Relaxed point defects in Mg2C3 (Pnnm)

Each is one defect in a periodic cell, named by the atoms that it adds and removes. Nearby atoms may have rearranged, and its site needn't be the most stable one. Unless it was free, the lattice is the bulk crystal's, which may come from another functional.

One interstitial O atom (C48Mg32O, charge -2), loosely relaxed in r2SCAN:
81
Lattice="-10.5282 0 0 -5.2641 -6.4013 7.435 -5.2641 6.4013 7.435" pbc="T T T"
Mg -7.322 -1.332 3.71
C -9.454 -0.754 3.731
C -10.538 0.016 3.693
C -11.612 0.782 3.651
Mg -3.206 1.325 3.678
Mg -12.581 -1.346 3.755
C -4.156 -0.805 3.788
C -5.23 -0.047 3.78
C -6.319 0.717 3.759
Mg -8.43 1.261 3.857
C -14.093 -4.02 5.272
C -13.081 -3.211 5.422
Mg -11.147 -4.525 5.538
C -6.883 -2.423 5.525
Mg -11.106 1.888 5.537
Mg -9.97 4.544 5.539
C -9.022 -3.987 5.579
C -7.939 -3.213 5.553
C -12.03 -2.398 5.595
Mg -9.943 -1.888 5.573
Mg -5.805 1.851 5.581
C -14.244 2.477 5.553
C -9.006 2.456 5.621
C -13.16 3.236 5.565
C -7.906 3.188 5.581
C -6.809 3.928 5.551
C -12.076 3.991 5.583
Mg -4.711 4.578 5.574
Mg -5.754 -4.461 5.816
Mg -4.669 -2.057 5.846
C -10.601 -6.371 7.426
C -6.52 -5.844 7.426
C -11.661 -5.58 7.427
Mg -8.545 -5.109 7.431
Mg -13.843 -4.751 7.429
O -15.466 -3.426 7.435
Mg -7.33 -1.354 7.432
Mg -12.53 -1.287 7.432
C -9.443 -0.744 7.428
C -14.614 -0.586 7.425
C -10.513 0.032 7.428
C -15.757 0.062 7.424
C -6.37 0.749 7.424
C -11.583 0.812 7.428
Mg -8.469 1.327 7.433
Mg -13.682 1.415 7.431
Mg -7.431 4.981 7.433
Mg -12.627 5.173 7.433
C -9.539 5.627 7.426
C -14.719 5.708 7.427
C -5.36 6.342 7.427
Mg -16.286 -4.469 9.047
Mg -15.195 -2.048 9.015
C -9.008 2.458 9.244
Mg -11.148 -4.53 9.323
C -9.023 -3.985 9.279
C -7.939 -3.213 9.306
C -12.028 -2.4 9.263
C -6.882 -2.425 9.334
Mg -9.941 -1.883 9.29
Mg -16.336 1.844 9.278
Mg -11.109 1.882 9.324
C -14.244 2.478 9.309
C -13.159 3.235 9.298
C -7.907 3.188 9.284
C -6.809 3.926 9.313
C -12.073 3.988 9.28
Mg -15.236 4.582 9.285
Mg -9.967 4.552 9.319
C -13.081 -3.212 9.436
C -14.094 -4.019 9.585
Mg -8.429 1.26 11.003
Mg -17.85 -1.332 11.148
Mg -12.579 -1.347 11.103
C -14.684 -0.803 11.082
C -9.454 -0.751 11.136
C -15.759 -0.044 11.09
C -16.848 0.72 11.11
C -10.538 0.019 11.174
C -11.612 0.784 11.216
Mg -13.733 1.325 11.18

One interstitial O atom (C48Mg32O, charge -1, atomic moments summing to 0.5 μB), loosely relaxed in r2SCAN:
81
Lattice="-10.5282 0 0 -5.2641 -6.4013 7.435 -5.2641 6.4013 7.435" pbc="T T T"
C -6.353 0.763 3.642
Mg -8.495 1.359 3.625
Mg -12.619 -1.376 3.707
Mg -7.325 -1.337 3.689
C -9.443 -0.777 3.694
C -4.205 -0.788 3.708
C -10.551 -0.055 3.716
C -5.284 -0.014 3.677
C -11.661 0.665 3.736
Mg -3.226 1.275 3.715
C -12.079 -2.468 5.539
C -6.797 -2.473 5.543
Mg -11.089 1.822 5.541
Mg -5.835 1.86 5.517
C -8.987 2.461 5.52
C -13.163 3.173 5.549
Mg -5.829 -4.564 5.581
Mg -11.119 -4.537 5.571
C -14.262 -3.968 5.577
C -8.994 -3.952 5.572
C -13.169 -3.217 5.562
C -7.896 -3.211 5.563
Mg -9.968 -1.857 5.569
Mg -4.681 -1.892 5.563
C -14.251 2.424 5.55
C -7.887 3.196 5.572
C -12.073 3.925 5.558
C -6.785 3.929 5.618
Mg -9.972 4.511 5.571
Mg -4.692 4.524 5.557
C -9.326 -0.639 7.312
C -11.62 -5.707 7.38
C -6.394 -5.723 7.382
Mg -8.484 -5.132 7.396
Mg -7.253 -1.281 7.353
C -14.699 -0.78 7.417
C -15.764 0.004 7.403
C -10.468 0.025 7.372
C -11.606 0.702 7.425
C -6.305 0.788 7.39
Mg -13.717 1.291 7.407
Mg -8.413 1.387 7.38
Mg -7.336 5.025 7.44
Mg -12.605 5.055 7.408
C -14.711 5.628 7.41
C -9.437 5.596 7.425
C -10.53 6.349 7.405
C -5.287 6.356 7.395
Mg -13.742 -5.039 7.491
Mg -12.561 -1.433 7.482
O -11.302 -2.45 8.645
C -13.349 -3.452 9.122
Mg -11.111 -4.406 9.172
Mg -9.609 -1.759 9.19
Mg -16.518 -4.607 9.279
C -14.536 -4.068 9.309
C -8.893 -4.077 9.277
C -7.88 -3.224 9.268
C -6.888 -2.339 9.257
Mg -15.17 -1.94 9.311
Mg -16.36 1.85 9.273
Mg -11.101 1.834 9.267
C -14.252 2.427 9.265
C -8.999 2.443 9.269
C -13.163 3.18 9.266
C -7.902 3.186 9.281
C -12.075 3.932 9.264
C -6.804 3.925 9.293
Mg -15.225 4.532 9.272
Mg -9.973 4.526 9.28
C -12.478 -2.484 9.543
C -9.426 -0.746 11.135
C -10.53 -0.01 11.131
C -11.617 0.744 11.143
C -16.91 0.788 11.137
Mg -13.74 1.339 11.137
Mg -8.479 1.349 11.148
Mg -17.822 -1.31 11.164
C -14.744 -0.727 11.197
C -15.825 0.032 11.172
Mg -12.639 -1.309 11.257

One interstitial O atom (C108Mg72O), relaxed in r2SCAN:
181
Lattice="5.2641 6.4013 11.1525 -5.2641 -6.4013 11.1525 5.2641 -12.8026 3.7175" pbc="T T T"
C 1.545 -3.941 1.863
Mg 0.567 -1.853 1.861
Mg 3.205 -7.727 3.718
Mg 2.068 -5.055 3.721
C 1.082 -0.751 3.722
Mg 4.519 -10.999 5.556
C 2.633 -9.578 5.582
C 3.713 -8.814 5.588
Mg -0.571 -4.527 5.58
C 1.538 -3.937 5.574
C 2.63 -3.188 5.567
C -1.544 -2.449 5.573
C 3.724 -2.439 5.56
Mg 0.564 -1.858 5.571
Mg 3.19 -14.147 7.44
C 5.247 -12.814 7.448
Mg 3.2 -7.715 7.448
C 1.087 -7.141 7.44
C -0.001 -6.386 7.442
C -1.09 -5.631 7.442
C 4.139 -5.611 7.435
Mg 2.043 -5.036 7.44
Mg 3.204 -1.328 7.417
C 1.094 -0.737 7.413
C 4.179 0.758 7.417
Mg 2.065 1.35 7.415
C 4.147 -12.075 7.455
Mg 2.039 -11.472 7.457
C 5.225 -6.364 7.47
C -1.546 -2.435 9.249
C 2.628 -16.001 9.294
Mg -0.579 -10.927 9.297
Mg 4.692 -10.935 9.286
C 1.53 -10.345 9.301
C 6.808 -10.34 9.264
C 2.623 -9.596 9.302
C 7.901 -9.59 9.321
C -1.537 -8.832 9.292
C 3.714 -8.845 9.303
Mg 0.57 -8.252 9.296
Mg 5.816 -8.263 9.322
Mg -0.571 -4.513 9.302
Mg 4.694 -4.522 9.289
C 1.541 -3.921 9.307
C 2.639 -3.179 9.291
C 3.738 -2.44 9.27
Mg 5.851 -1.858 9.278
Mg 0.575 -1.836 9.278
Mg 4.71 1.882 9.267
C 3.739 3.955 9.308
Mg 3.197 -14.121 11.131
C 1.085 -13.544 11.15
C 5.266 -12.79 11.142
C -4.186 -7.145 11.15
C -1.102 -5.645 11.149
C 4.179 -5.642 11.143
Mg -3.215 -5.097 11.118
Mg 2.075 -5.065 11.141
Mg 7.323 -5.053 11.15
Mg 3.276 -1.28 11.093
C 6.365 -0.746 11.142
C 1.196 -0.649 11.058
C 0.065 0.034 11.113
C 5.292 0.032 11.141
C 4.219 0.806 11.141
Mg 2.11 1.397 11.128
C -0.004 -12.79 11.152
C -1.093 -12.036 11.156
C 4.174 -12.039 11.153
Mg 2.06 -11.456 11.157
Mg -2.062 -7.736 11.155
Mg 3.198 -7.731 11.16
Mg 8.469 -7.721 11.196
C 1.087 -7.14 11.151
C 6.359 -7.145 11.17
C -0.007 -6.39 11.152
C 5.269 -6.394 11.156
O -0.844 -2.51 12.29
Mg 0.85 -1.774 12.913
C 1.537 -16.742 13.027
C 2.631 -15.988 12.995
Mg 0.57 -14.662 13.01
Mg -0.567 -10.931 13.016
Mg 4.704 -10.938 13.012
C 1.543 -10.352 13.017
C 6.807 -10.329 12.981
C -2.628 -9.592 13.013
C 2.633 -9.6 13.015
C 7.905 -9.587 13.001
C -1.535 -8.842 13.008
C 3.723 -8.847 13.013
Mg 0.573 -8.254 13.011
Mg 5.827 -8.262 13.012
Mg 4.679 -4.522 13.007
Mg -0.531 -4.443 12.951
C 1.619 -3.992 13.025
C 6.793 -3.939 13.003
C 2.676 -3.205 13.007
C 7.888 -3.192 13.009
C 3.722 -2.385 12.988
Mg 5.842 -1.846 13.005
Mg 4.703 1.881 13.02
C 3.725 3.958 13.018
C -1.927 -2.445 13.276
C 0.004 -6.386 14.849
C 9.397 -5.681 14.834
C -1.077 -5.62 14.824
Mg 7.292 -5.074 14.843
C 1.091 -0.753 14.846
Mg 3.234 -14.152 14.862
C 1.102 -13.553 14.859
C 0.01 -12.802 14.864
C -1.083 -12.05 14.869
C 4.198 -12.075 14.876
Mg 2.08 -11.477 14.869
Mg 8.454 -7.752 14.872
Mg -2.055 -7.727 14.86
Mg 3.204 -7.738 14.871
C 6.346 -7.169 14.874
C 1.09 -7.146 14.872
C 5.263 -6.407 14.876
C 10.502 -6.41 14.853
C 4.182 -5.641 14.875
Mg -3.198 -5.089 14.87
Mg 2.069 -5.072 14.887
Mg 3.227 -1.319 14.886
C 6.355 -0.74 14.87
C 5.266 0.015 14.872
C 4.175 0.766 14.875
Mg 2.059 1.345 14.873
C 1.315 -16.905 16.737
Mg 0.588 -14.632 16.738
Mg -0.578 -10.931 16.724
Mg 4.702 -10.945 16.728
C 1.538 -10.354 16.719
C 6.808 -10.348 16.729
C 2.631 -9.605 16.724
C 7.898 -9.596 16.734
C 3.723 -8.855 16.728
Mg 0.572 -8.261 16.722
Mg 5.83 -8.27 16.732
Mg -0.567 -4.527 16.709
Mg 4.704 -4.527 16.73
C 6.824 -3.963 16.727
C 1.546 -3.94 16.727
C 2.639 -3.191 16.727
C 3.733 -2.442 16.731
Mg 0.576 -1.856 16.732
Mg 5.848 -1.858 16.734
C 2.361 -16.153 16.796
C -1.533 -2.446 16.813
C 1.046 -13.523 18.644
C 5.258 -12.806 18.574
C 4.175 -12.044 18.601
Mg 2.05 -11.446 18.579
Mg 3.208 -7.734 18.583
C 6.343 -7.16 18.587
C 1.098 -7.145 18.576
C 0.006 -6.395 18.573
C 5.259 -6.4 18.586
C 4.175 -5.638 18.586
Mg 2.066 -5.057 18.58
Mg 3.208 -1.32 18.585
C 1.095 -0.734 18.585
Mg 2.062 1.355 18.596
Mg 3.153 -14.072 18.749
C 1.543 -10.346 20.442
C 6.8 -10.35 20.45
C 2.634 -9.594 20.445
C 3.724 -8.841 20.447
Mg 5.832 -8.261 20.45
C 1.551 -3.94 20.434
C 2.638 -3.185 20.438
Mg 0.576 -1.853 20.442
Mg 4.693 -10.927 20.45
C 5.267 -12.787 22.304
C 4.174 -12.038 22.306
Mg 3.208 -7.727 22.305
Mg 2.06 -5.046 22.302
Mg 4.689 -10.927 24.165
C 3.718 -8.845 24.166
